Relaxed crystal structures

NbGeAs (P4/nmm), relaxed in revTPSS:
{"group": "P4/nmm", "origin": 2, "cell": {"a": 3.556, "c": 7.924}, "sites": [["Nb", "2c", 0.25, 0.25, 0.2607], ["Ge", "2a", 0.75, 0.25, 0], ["As", "2c", 0.25, 0.25, 0.6093]]}

MoGe2 (P4/nmm), relaxed in r2SCAN:
{"group": "P4/nmm", "origin": 2, "cell": {"a": 3.501, "c": 7.761}, "sites": [["Mo", "2c", 0.25, 0.25, 0.2527], ["Ge", "2c", 0.25, 0.25, 0.6016], ["Ge", "2a", 0.75, 0.25, 0]]}
